Relaxed structures: Fm-3m Cu(100) on Cmc21 WP2(010)

10 cells of Cu(100) on 4 of WP2(010), with [011] along [001]; the film is strained by +0.5% and −1.5% in the plane and +0.7% along its normal. The learned potential PET-MAD placed the film on the substrate, for up to three pairs of terminations. DFT then relaxed up to 6 Å on each side of the interface, with the rest of the substrate held and the rest of the film rigid, and the same atoms of each slab alone.

The interface (Cu70P48W24), relaxed in r2SCAN+rVV10:
142
Lattice="0 4.9722 0 -12.6863 0 0 0 0 40.96" pbc="T T F"
P -11.097 3.789 6.502
P -7.925 3.789 6.502
P -4.753 3.789 6.502
P -1.582 3.789 6.502
P -11.097 0.565 7.87
P -7.925 0.565 7.87
P -4.753 0.565 7.87
P -1.582 0.565 7.87
W -12.682 2.5 7.911
W -9.511 2.5 7.911
W -6.339 2.5 7.911
W -3.168 2.5 7.911
P -11.096 3.082 9.646
P -7.925 3.082 9.646
P -4.753 3.082 9.646
P -1.582 3.082 9.646
W -12.683 4.971 9.808
W -9.511 4.971 9.808
W -6.34 4.971 9.808
W -3.168 4.971 9.808
P -11.098 1.459 11.044
P -7.926 1.459 11.044
P -4.755 1.459 11.044
P -1.583 1.459 11.044
P -9.515 3.981 12.136
P -6.343 3.981 12.136
P -3.172 3.981 12.136
P 0 3.981 12.136
W -11.101 2.482 13.334
W -7.929 2.482 13.334
W -4.757 2.482 13.334
W -1.586 2.482 13.334
P -9.515 0.583 13.599
P -6.343 0.583 13.599
P -3.172 0.583 13.599
P 0 0.583 13.599
P -9.515 3.069 15.149
P -6.343 3.069 15.149
P -3.172 3.069 15.149
P 0 3.069 15.149
W -11.101 4.968 15.414
W -7.929 4.968 15.414
W -4.757 4.968 15.414
W -1.586 4.968 15.414
P -9.515 1.495 16.612
P -6.343 1.495 16.612
P -3.172 1.495 16.612
P 0 1.495 16.612
P -11.097 3.958 17.697
P -7.93 3.959 17.706
P -4.763 3.958 17.698
P -1.587 3.958 17.69
W -12.684 2.481 18.919
W -9.513 2.479 18.94
W -6.347 2.479 18.941
W -3.176 2.481 18.92
P -11.096 0.577 19.137
P -4.764 0.577 19.139
P -1.587 0.583 19.122
P -7.93 0.569 19.156
P -1.587 3.096 20.747
P -11.104 3.082 20.771
P -7.93 3.054 20.808
P -4.756 3.08 20.774
W -0.001 0 20.894
W -9.515 4.959 20.924
W -6.345 4.959 20.925
W -3.173 4.972 20.896
P -11.116 1.387 22.135
P -4.746 1.387 22.142
P -1.586 1.401 22.086
P -7.93 1.367 22.231
Cu -9.231 0.021 23.733
Cu -6.595 0.025 23.728
Cu -9.192 2.566 23.842
Cu -6.629 2.569 23.83
Cu -11.767 4.911 23.805
Cu -4.054 4.914 23.803
Cu -1.567 4.896 23.824
Cu -11.716 2.492 23.988
Cu -4.104 2.496 23.983
Cu -1.568 2.477 24.019
Cu -7.91 1.284 25.622
Cu -10.417 3.774 25.645
Cu -7.909 3.799 25.61
Cu -5.405 3.776 25.641
Cu -10.428 1.249 25.675
Cu -2.844 1.215 25.714
Cu -0.293 1.214 25.715
Cu -5.393 1.252 25.671
Cu -2.851 3.748 25.678
Cu -0.286 3.746 25.679
Cu -9.164 0.031 27.449
Cu -6.656 0.032 27.449
Cu -11.706 2.505 27.443
Cu -9.169 2.517 27.432
Cu -6.652 2.518 27.432
Cu -4.116 2.505 27.442
Cu -1.568 2.499 27.45
Cu -11.698 0.01 27.466
Cu -4.125 0.011 27.465
Cu -1.568 0 27.476
Cu -10.448 1.262 29.236
Cu -7.911 1.262 29.236
Cu -5.374 1.262 29.236
Cu -2.836 1.262 29.236
Cu -0.299 1.262 29.236
Cu -10.448 3.749 29.236
Cu -7.911 3.749 29.236
Cu -5.374 3.749 29.236
Cu -2.836 3.749 29.236
Cu -0.299 3.749 29.236
Cu -11.716 0.02 31.003
Cu -9.179 0.02 31.003
Cu -6.641 0.02 31.003
Cu -4.104 0.02 31.003
Cu -1.567 0.02 31.003
Cu -11.716 2.506 31.003
Cu -9.179 2.506 31.003
Cu -6.641 2.506 31.003
Cu -4.104 2.506 31.003
Cu -1.567 2.506 31.003
Cu -10.449 1.261 32.791
Cu -7.911 1.261 32.791
Cu -5.374 1.261 32.791
Cu -2.837 1.261 32.791
Cu -0.3 1.261 32.791
Cu -10.449 3.747 32.791
Cu -7.911 3.747 32.791
Cu -5.374 3.747 32.791
Cu -2.837 3.747 32.791
Cu -0.3 3.747 32.791
Cu -11.716 0.018 34.52
Cu -9.179 0.018 34.52
Cu -6.642 0.018 34.52
Cu -4.105 0.018 34.52
Cu -1.567 0.018 34.52
Cu -11.716 2.504 34.52
Cu -9.179 2.504 34.52
Cu -6.642 2.504 34.52
Cu -4.105 2.504 34.52
Cu -1.567 2.504 34.52

The strained slab of Fm-3m Cu(100) alone (Cu70), relaxed in r2SCAN+rVV10:
70
Lattice="0 4.9722 0 -12.6863 0 0 0 0 24" pbc="T T F"
Cu -11.717 0.046 6.701
Cu -9.18 0.044 6.701
Cu -6.642 0.045 6.702
Cu -4.105 0.043 6.701
Cu -1.568 0.043 6.701
Cu -11.714 2.532 6.701
Cu -9.177 2.53 6.701
Cu -6.64 2.531 6.702
Cu -4.103 2.529 6.701
Cu -1.565 2.529 6.701
Cu -10.447 1.288 8.434
Cu -7.91 1.288 8.434
Cu -5.372 1.287 8.434
Cu -2.835 1.286 8.434
Cu -0.298 1.287 8.434
Cu -10.447 3.775 8.434
Cu -7.91 3.774 8.434
Cu -5.372 3.773 8.434
Cu -2.835 3.772 8.434
Cu -0.298 3.774 8.434
Cu -11.716 0.045 10.22
Cu -9.179 0.045 10.22
Cu -6.641 0.044 10.22
Cu -4.104 0.044 10.22
Cu -1.567 0.044 10.22
Cu -11.716 2.531 10.22
Cu -9.178 2.531 10.22
Cu -6.641 2.53 10.22
Cu -4.104 2.53 10.22
Cu -1.566 2.53 10.22
Cu -10.447 1.288 12.002
Cu -7.91 1.288 12.002
Cu -5.372 1.288 12.002
Cu -2.835 1.288 12.002
Cu -0.298 1.288 12.002
Cu -10.447 3.774 12.002
Cu -7.91 3.774 12.002
Cu -5.372 3.774 12.002
Cu -2.835 3.774 12.002
Cu -0.298 3.774 12.002
Cu -11.715 0.045 13.769
Cu -9.178 0.045 13.769
Cu -6.64 0.045 13.769
Cu -4.103 0.045 13.769
Cu -1.566 0.045 13.769
Cu -11.715 2.531 13.769
Cu -9.178 2.531 13.769
Cu -6.64 2.531 13.769
Cu -4.103 2.531 13.769
Cu -1.566 2.531 13.769
Cu -10.447 1.286 15.557
Cu -7.91 1.286 15.557
Cu -5.373 1.286 15.557
Cu -2.836 1.286 15.557
Cu -0.298 1.286 15.557
Cu -10.447 3.772 15.557
Cu -7.91 3.772 15.557
Cu -5.373 3.772 15.557
Cu -2.836 3.772 15.557
Cu -0.298 3.772 15.557
Cu -11.715 0.043 17.287
Cu -9.178 0.043 17.287
Cu -6.641 0.043 17.287
Cu -4.104 0.043 17.287
Cu -1.566 0.043 17.287
Cu -11.715 2.53 17.287
Cu -9.178 2.53 17.287
Cu -6.641 2.53 17.287
Cu -4.104 2.53 17.287
Cu -1.566 2.53 17.287
